Relaxed surfaces of GeLi4 (I4/m)

Miller indices refer to the conventional cell with roughly a = 6.0 Å, c = 4.4 Å. A slab's termination, or an adsorbate's site, needn't be the most stable one. Unless it was free, the lattice is the bulk crystal's, which may come from another functional.

A (101) slab (4 Ge and 16 Li atoms), relaxed in r2SCAN+rVV10 with the first 8 atoms held:
20
Lattice="4.7573 0 0 0.9863 4.6539 0 0 0 27.2842" pbc="T T F"
Li 1.489 4.164 11.109
Ge 3.771 3.056 11.887
Li 1.296 1.947 12.665
Li 3.396 0.605 13.233
Li 2.174 3.908 14.051
Li 4.274 2.565 14.619
Ge 1.798 1.457 15.397
Li 4.08 0.349 16.175
Li 5.213 2.553 7.142
Li 2.535 0.629 7.424
Ge 0.109 0.112 8.38
Li 3.238 3.367 9.144
Li 0.653 2.23 9.778
Li 3.133 0.79 10.465
Li 2.437 3.722 16.819
Li 4.916 2.283 17.506
Li 2.332 1.145 18.14
Ge 5.461 4.401 18.905
Li 3.035 3.883 19.86
Li 5.113 1.96 20.142

A (110) slab (4 Ge and 16 Li atoms), relaxed in r2SCAN+rVV10:
20
Lattice="4.3323 0 0 2.1662 4.2355 0 0 0 30.1112" pbc="T T F"
Li 4.332 0.602 7.277
Li 2.166 2.366 8.122
Ge 4.332 4.027 8.734
Li 4.332 1.518 9.597
Li 2.166 3.387 10.42
Li 2.166 0.551 11.317
Li 4.332 2.499 12.323
Ge 2.166 4.184 12.942
Li 2.166 1.637 13.634
Li 4.332 3.548 14.627
Li 4.332 0.687 15.484
Li 2.166 2.598 16.477
Ge 2.166 0.052 17.17
Li 4.332 1.736 17.788
Li 2.166 3.685 18.794
Li 2.166 0.849 19.691
Li 4.332 2.718 20.514
Ge 4.332 0.209 21.378
Li 2.166 1.869 21.989
Li 4.332 3.633 22.834

A (100) slab (5 Ge and 20 Li atoms), relaxed in r2SCAN+rVV10:
25
Lattice="4.3323 0 0 0 5.9899 0 0 0 28.6945" pbc="T T F"
Li 0 3.752 7.045
Li 2.166 0.472 7.196
Ge 0 5.897 8.442
Li 2.166 4.342 9.055
Li 0 2.315 9.609
Li 2.166 0.798 9.894
Li 0 4.628 10.732
Ge 2.166 2.987 11.366
Li 0 1.335 12.017
Li 2.166 5.312 12.659
Li 0 3.673 13.065
Li 2.166 1.653 13.668
Ge 0 0 14.347
Li 2.166 4.337 15.026
Li 0 2.317 15.63
Li 2.166 0.678 16.036
Li 0 4.655 16.678
Ge 2.166 3.003 17.328
Li 0 1.362 17.963
Li 2.166 5.192 18.8
Li 0 3.675 19.086
Li 2.166 1.648 19.639
Ge 0 0.093 20.252
Li 2.166 5.518 21.498
Li 0 2.238 21.649

A (341) slab (9 Ge and 36 Li atoms), relaxed in r2SCAN+rVV10:
45
Lattice="4.7573 0 0 2.147 14.1489 0 0 0 25.1468" pbc="T T F"
Li 3.943 2.159 7.284
Li 3.275 12.603 7.516
Li 1.426 0.974 7.694
Ge 5.744 13.735 8.08
Li 1.228 5.739 8.366
Li 5.471 11.265 8.835
Li 3.424 4.431 8.959
Ge 0.976 3.149 9.204
Li 3.218 9.176 9.245
Li 3.268 1.779 9.649
Li 0.691 0.431 10
Li 5.427 8.049 10.014
Ge 2.961 6.749 10.265
Li 5.33 13.181 10.587
Li 5.207 5.417 10.721
Li 2.715 11.798 10.803
Li 2.559 4.156 11.296
Ge 4.946 10.427 11.264
Li 2.492 9.179 11.646
Li 5.107 2.594 11.818
Li 2.506 1.343 12.327
Li 4.549 7.806 12.331
Ge 0 0 12.573
Li 2.355 6.342 12.816
Li 4.398 12.806 12.82
Li 1.798 11.555 13.329
Li 4.412 4.97 13.5
Ge 1.958 3.722 13.883
Li 4.345 9.992 13.851
Li 4.189 2.351 14.344
Li 1.697 8.732 14.426
Li 1.574 0.968 14.56
Ge 3.944 7.4 14.882
Li 1.477 6.099 15.133
Li 6.214 13.718 15.146
Li 3.636 12.37 15.498
Li 3.686 4.973 15.901
Ge 5.929 11 15.943
Li 3.48 9.718 16.187
Li 1.433 2.884 16.311
Li 5.676 8.41 16.781
Ge 1.16 0.414 17.067
Li 5.479 13.175 17.452
Li 3.629 1.546 17.63
Li 2.962 11.99 17.863

A (431) slab (9 Ge and 36 Li atoms), relaxed in r2SCAN+rVV10:
45
Lattice="4.7573 0 0 -2.147 14.1489 0 0 0 25.5209" pbc="T T F"
Li 1.481 12.929 7.124
Li 4.236 1.594 7.267
Ge -0.98 13.752 8.166
Li 2.22 5.106 8.428
Li 1.654 2.243 8.463
Li 0.063 11.594 9.156
Li 3.383 0.359 9.262
Ge 3.905 3.169 9.425
Li 0.214 8.532 9.458
Li -0.363 5.798 9.664
Li 2.834 12.53 10.415
Li 0.681 1.094 10.476
Li 1.38 3.983 10.501
Ge 1.934 6.779 10.536
Li 2.398 9.561 10.514
Ge -0.096 10.462 11.489
Li -0.618 7.689 11.608
Li 3.175 1.991 11.719
Li 3.41 4.707 11.679
Li 0.257 13.253 11.672
Li 1.477 8.461 12.649
Li 2.135 11.417 12.553
Ge 0 0 12.76
Li 1.134 5.688 12.872
Li 0.475 2.732 12.968
Li 2.354 0.896 13.849
Li -0.8 9.442 13.842
Li -0.565 12.158 13.802
Li 3.228 6.46 13.913
Ge 2.706 3.687 14.032
Li 0.213 4.588 15.007
Ge 0.676 7.37 14.984
Li 1.23 10.166 15.02
Li 1.929 13.055 15.045
Li -0.224 1.619 15.106
Li 2.973 8.351 15.856
Li 2.397 5.617 16.063
Ge -1.294 10.98 16.096
Li -0.773 13.79 16.259
Li 2.547 2.555 16.365
Li 0.391 9.042 17.092
Li 0.956 11.905 17.057
Ge 3.59 0.397 17.354
Li -1.626 12.555 18.253
Li 1.129 1.22 18.397

A (201) slab (9 Ge and 36 Li atoms), relaxed in r2SCAN+rVV10 with the first 17 atoms held:
45
Lattice="5.9899 0 0 0 10.5336 0 0 0 25.0616" pbc="T T F"
Li 1.327 5.663 10.641
Li 1.668 8.355 10.725
Li 2.298 0.755 11.159
Ge 2.995 3.485 11.299
Li 3.692 6.215 11.439
Li 4.322 9.148 11.873
Li 4.663 1.307 11.957
Li 5.293 4.24 12.391
Ge 0 6.97 12.531
Li 0.697 9.7 12.671
Li 1.327 2.1 13.104
Li 1.668 4.792 13.189
Li 2.298 7.725 13.623
Ge 2.995 10.455 13.763
Li 3.692 2.651 13.903
Li 4.322 5.585 14.336
Li 4.663 8.276 14.421
Li 3.794 3.131 6.452
Li 4.41 6.034 7.173
Li 1.224 6.088 7.38
Ge 5.948 3.859 7.639
Li 0.485 1.399 7.804
Li 1.238 9.039 8.267
Li 3.991 9.565 8.718
Li 2.338 4.264 8.758
Ge 2.961 7.131 8.92
Li 4.299 2.141 9.346
Li 4.641 4.907 9.572
Li 5.353 7.709 9.935
Ge 5.984 0.017 10.027
Li 0.772 2.679 10.117
Li 5.218 0.727 14.945
Ge 0.006 3.389 15.035
Li 0.637 6.23 15.126
Li 1.349 9.033 15.49
Li 1.691 1.265 15.716
Ge 3.029 6.809 16.142
Li 1.999 4.375 16.344
Li 3.652 9.675 16.304
Li 4.752 4.901 16.794
Li 5.505 2.007 17.257
Ge 0.042 10.081 17.422
Li 4.766 7.851 17.682
Li 1.58 7.906 17.889
Li 2.196 0.276 18.609

A (310) slab (6 Ge and 24 Li atoms), relaxed in r2SCAN+rVV10 with the first 10 atoms held:
30
Lattice="4.3323 0 0 2.1662 9.4709 0 0 0 23.7993" pbc="T T F"
Li 2.166 1.803 10.818
Li 4.332 3.923 10.861
Ge 0 0 10.953
Li 2.166 5.548 11.044
Li 4.332 7.668 11.087
Li 2.166 7.485 12.713
Li 2.166 0.134 12.755
Ge 4.332 5.683 12.847
Li 4.332 1.76 12.938
Li 2.166 3.88 12.981
Li 2.166 8.404 5.997
Li 2.166 1.143 7.12
Li 2.166 5.941 7.156
Li 4.332 3.796 7.271
Ge 4.332 7.759 7.257
Li 2.166 8.104 8.734
Ge 2.166 3.65 8.81
Li 4.332 5.729 8.92
Li 4.332 1.93 9.156
Li 4.332 9.319 9.368
Li 2.166 5.835 14.431
Li 4.332 3.752 14.643
Li 2.166 9.425 14.879
Ge 2.166 2.032 14.99
Li 4.332 7.05 15.065
Li 4.332 1.886 16.528
Ge 2.166 7.394 16.543
Li 4.332 9.212 16.643
Li 2.166 4.54 16.679
Li 4.332 6.75 17.803

A (132) slab (8 Ge and 32 Li atoms), relaxed in r2SCAN+rVV10:
40
Lattice="4.7573 0 0 -0.812 11.4573 0 0 0 25.1033" pbc="T T F"
Li 3.12 3.562 6.675
Li 0.417 1.624 7.218
Ge 0.848 4.201 7.731
Li 3.469 5.617 8.057
Li 1.226 6.785 8.074
Li 1.356 10.609 8.298
Li 3.543 8.85 8.567
Ge 3.773 11.399 9.07
Li 2.477 1.583 9.227
Li 0.276 2.662 9.707
Li 2.568 4.234 9.89
Li 0.457 5.628 10.136
Ge 2.947 6.998 10.338
Li 0.701 8.382 10.658
Li 3.328 9.75 11.001
Li 0.854 11.353 11.157
Li 4.243 1.2 11.508
Ge 1.99 2.568 11.903
Li -0.271 3.868 12.293
Li 2.357 5.27 12.413
Li -0.21 6.951 12.691
Li 2.418 8.353 12.81
Ge 0.157 9.654 13.201
Li 2.661 11.021 13.596
Li 1.293 0.868 13.947
Li 3.577 2.471 14.102
Li 1.446 3.84 14.445
Ge 3.958 5.223 14.765
Li 1.69 6.594 14.967
Li -0.421 7.988 15.213
Li 1.871 9.559 15.396
Li -0.33 10.638 15.876
Ge 3.132 0.822 16.033
Li 3.361 3.371 16.536
Li 0.791 1.612 16.805
Li 0.921 5.436 17.029
Li 3.436 6.604 17.046
Ge 1.299 8.021 17.372
Li 1.73 10.598 17.885
Li 3.785 8.659 18.429

A (501) slab (9 Ge and 36 Li atoms), relaxed in r2SCAN+rVV10 with the first 15 atoms held:
45
Lattice="5.9899 0 0 2.995 11.2373 0 0 0 25.3573" pbc="T T F"
Li 4.322 2.274 11.429
Li 2.298 4.529 11.399
Ge 0 0 11.524
Li 6.687 6.708 11.649
Li 4.663 8.964 11.619
Li 4.322 6.449 12.584
Li 8.288 8.705 12.554
Ge 5.99 4.176 12.679
Li 1.668 1.902 12.773
Li 6.687 10.884 12.803
Li 5.293 1.643 13.709
Li 4.322 10.625 13.739
Ge 5.99 8.351 13.833
Li 1.668 6.078 13.928
Li 3.692 3.822 13.958
Li 8.156 10.203 6.766
Li 2.489 1.008 7.528
Li 5.177 3.256 7.885
Ge 6.016 9.808 8.143
Li 7.633 7.803 8.349
Li 4.903 7.498 8.717
Li 2.425 5.114 8.776
Li 4.653 0.576 9.264
Ge 3.098 2.789 9.288
Li 3.645 9.694 9.363
Li 2.218 0.373 10.151
Li 0.692 2.566 10.418
Li 4.707 4.855 10.392
Ge 3.008 7.076 10.406
Li 7.286 9.344 10.396
Li 5.298 5.785 14.939
Ge 2.982 1.275 14.951
Li 1.283 3.497 14.965
Li 7.689 10.245 14.961
Li 3.772 7.979 15.206
Li 5.34 9.894 15.995
Ge 2.892 5.562 16.069
Li 7.327 7.776 16.093
Li 1.087 0.853 16.64
Li 3.565 3.237 16.582
Li 4.346 0.548 17.008
Ge 2.969 9.78 17.214
Li 6.802 5.095 17.472
Li 3.501 7.343 17.83
Li 6.819 9.386 18.591

A (510) slab (9 Ge and 36 Li atoms), relaxed in r2SCAN+rVV10 with the first 17 atoms held:
45
Lattice="4.3323 0 0 2.1662 15.2714 0 0 0 24.6126" pbc="T T F"
Li 4.332 1.993 10.534
Li 2.166 0.357 10.554
Li 2.166 13.519 10.775
Ge 4.332 11.747 11.132
Li 2.166 9.975 11.488
Li 2.166 6.23 11.729
Li 4.332 7.866 11.709
Li 4.332 4.121 11.95
Ge 2.166 2.349 12.306
Li 4.332 0.577 12.663
Li 2.166 12.104 12.904
Li 4.332 13.74 12.884
Li 4.332 9.995 13.124
Ge 2.166 8.223 13.481
Li 4.332 6.451 13.838
Li 4.332 2.706 14.078
Li 2.166 4.342 14.058
Li 4.332 10.219 6.588
Li 2.166 13.218 7.137
Li 2.166 0.724 7.791
Li 4.332 7.738 7.787
Ge 2.166 9.419 7.779
Li 4.332 3.327 8.248
Li 2.166 5.721 8.173
Ge 2.166 15.206 8.85
Li 4.332 13.51 9.106
Li 4.332 9.948 9.27
Li 2.166 11.419 9.41
Ge 4.332 5.706 9.74
Li 2.166 7.709 9.657
Li 2.166 4.038 10.261
Li 2.166 0.661 14.352
Ge 2.166 14.264 14.872
Li 4.332 12.261 14.956
Li 4.332 8.552 15.203
Li 2.166 10.022 15.343
Li 2.166 6.461 15.506
Ge 4.332 4.764 15.763
Li 4.332 1.372 16.365
Li 4.332 14.249 16.439
Li 2.166 3.975 16.821
Ge 4.332 10.552 16.834
Li 2.166 12.232 16.825
Li 4.332 6.752 17.476
Li 2.166 9.752 18.025

A (231) slab (7 Ge and 28 Li atoms), relaxed in r2SCAN+rVV10:
35
Lattice="4.7573 0 0 0.1743 10.5321 0 0 0 24.6268" pbc="T T F"
Li 1.303 9.51 7.1
Li 3.951 2.692 7.265
Li 1.431 1.454 7.568
Ge 3.605 0.04 7.798
Li 3.481 8.05 8.307
Li 1.223 5.954 8.554
Li 3.429 4.75 9.192
Ge 0.978 3.44 9.309
Li 3.268 2.054 9.584
Li 0.675 0.695 9.806
Li 3.327 9.784 10.24
Li 0.714 8.406 10.314
Ge 2.933 6.987 10.638
Li 0.465 5.696 10.935
Li 2.52 4.27 11.465
Li 0.328 2.67 11.83
Li 2.498 1.371 12.198
Ge 0 0 12.313
Li 2.434 9.161 12.429
Li 4.604 7.862 12.797
Li 2.412 6.263 13.162
Li 4.466 4.836 13.692
Ge 1.999 3.545 13.989
Li 4.218 2.126 14.313
Li 1.605 0.748 14.387
Li 4.256 9.838 14.821
Li 1.664 8.478 15.042
Ge 3.954 7.092 15.318
Li 1.502 5.782 15.435
Li 3.709 4.579 16.073
Li 1.451 2.483 16.32
Ge 1.327 10.492 16.829
Li 3.501 9.078 17.058
Li 0.981 7.84 17.362
Li 3.629 1.022 17.527
